Relaxed structures: Au(001) on La2SiO5(100) (X1 oxyorthosilicate structure)

The metal film is strained to fit the substrate, and the learned potential PET-MAD placed it. DFT then relaxed the substrate's upper half and the film's two nearest planes, with the rest of the film rigid.

The substrate's slab alone (16 La, 40 O and 8 Si atoms), relaxed in r2SCAN+rVV10:
64
Lattice="-7.4629 7.0313 0 -7.4629 -7.0313 0 0 0 26.8952" pbc="T T F"
O -7.01 -4.949 5.517
O -9.521 -3.655 5.5
O -11.643 -1.433 5.518
O -4.18 -1.433 5.518
O -9.131 -0.139 5.501
O -1.668 -0.139 5.501
O -7.01 2.082 5.517
O -9.521 3.376 5.5
La -4.406 -3.76 5.561
La -14.246 -0.244 5.561
La -6.784 -0.244 5.561
La -4.406 3.272 5.561
Si -8.054 -3.838 6.141
Si -10.599 -0.322 6.142
Si -3.137 -0.322 6.142
Si -8.054 3.193 6.141
O -7.038 -2.515 6.192
O -11.616 1.001 6.192
O -4.153 1.001 6.192
O -7.038 4.517 6.192
O -8.333 -4.089 7.773
O -4.633 -3.725 7.822
O -10.321 -0.572 7.774
O -2.858 -0.572 7.774
O -14.023 -0.21 7.823
O -6.56 -0.21 7.823
O -8.333 2.943 7.773
O -4.633 3.306 7.822
La -6.54 -2.526 8.697
La -12.117 0.99 8.697
La -4.654 0.99 8.697
La -6.54 4.506 8.697
La -10.256 -2.745 8.993
La -8.4 0.771 8.993
La -0.937 0.771 8.993
La -10.256 4.287 8.993
O -8.354 -1.576 9.84
O -10.302 1.939 9.839
O -2.839 1.939 9.839
O -8.354 5.455 9.84
O -6.592 -4.746 9.889
O -12.065 -1.23 9.888
O -4.602 -1.23 9.888
O -6.592 2.285 9.889
O -7.892 -6.292 11.488
Si -6.869 -4.974 11.528
O -10.765 -2.777 11.487
O -3.302 -2.777 11.487
Si -11.788 -1.459 11.527
Si -4.325 -1.459 11.527
O -7.892 0.739 11.488
Si -6.869 2.057 11.528
O -7.909 -3.852 12.134
La -8.129 -1.538 12.107
O -10.749 -0.337 12.134
O -3.286 -0.337 12.134
La -10.529 1.978 12.107
La -3.066 1.978 12.107
O -7.909 3.179 12.134
La -8.128 5.493 12.107
O -5.788 -1.633 12.178
O -12.87 1.883 12.18
O -5.407 1.883 12.18
O -5.788 5.398 12.178

The strained film alone (52 Au atoms), relaxed in r2SCAN+rVV10:
52
Lattice="-7.4629 7.0313 0 -7.4629 -7.0313 0 0 0 26.8952" pbc="T T F"
Au -6.749 -5.243 14.283
Au -10.194 -3.079 14.283
Au -7.323 -2.539 14.283
Au -4.453 -1.998 14.283
Au -1.583 -1.457 14.283
Au -13.638 -0.916 14.283
Au -10.768 -0.375 14.283
Au -7.898 0.166 14.283
Au -5.027 0.707 14.283
Au -2.157 1.248 14.283
Au -11.342 2.329 14.283
Au -8.472 2.87 14.283
Au -5.601 3.411 14.283
Au -8.47 -4.16 16.381
Au -5.599 -3.619 16.381
Au -11.914 -1.996 16.381
Au -9.044 -1.455 16.381
Au -6.173 -0.914 16.381
Au -3.303 -0.374 16.381
Au -0.433 0.167 16.381
Au -12.488 0.708 16.381
Au -9.618 1.249 16.381
Au -6.748 1.79 16.381
Au -3.877 2.331 16.381
Au -10.192 3.953 16.381
Au -7.322 4.494 16.381
Au -6.744 -5.237 18.503
Au -10.188 -3.073 18.503
Au -7.318 -2.533 18.503
Au -4.448 -1.992 18.503
Au -1.577 -1.451 18.503
Au -13.633 -0.91 18.503
Au -10.762 -0.369 18.503
Au -7.892 0.172 18.503
Au -5.022 0.713 18.503
Au -2.151 1.254 18.503
Au -11.336 2.335 18.503
Au -8.466 2.876 18.503
Au -5.596 3.417 18.503
Au -8.466 -4.155 20.553
Au -5.596 -3.614 20.553
Au -11.911 -1.992 20.553
Au -9.04 -1.451 20.553
Au -6.17 -0.91 20.553
Au -3.299 -0.369 20.553
Au -0.429 0.172 20.553
Au -12.485 0.713 20.553
Au -9.614 1.254 20.553
Au -6.744 1.794 20.553
Au -3.874 2.335 20.553
Au -10.188 3.958 20.553
Au -7.318 4.499 20.553
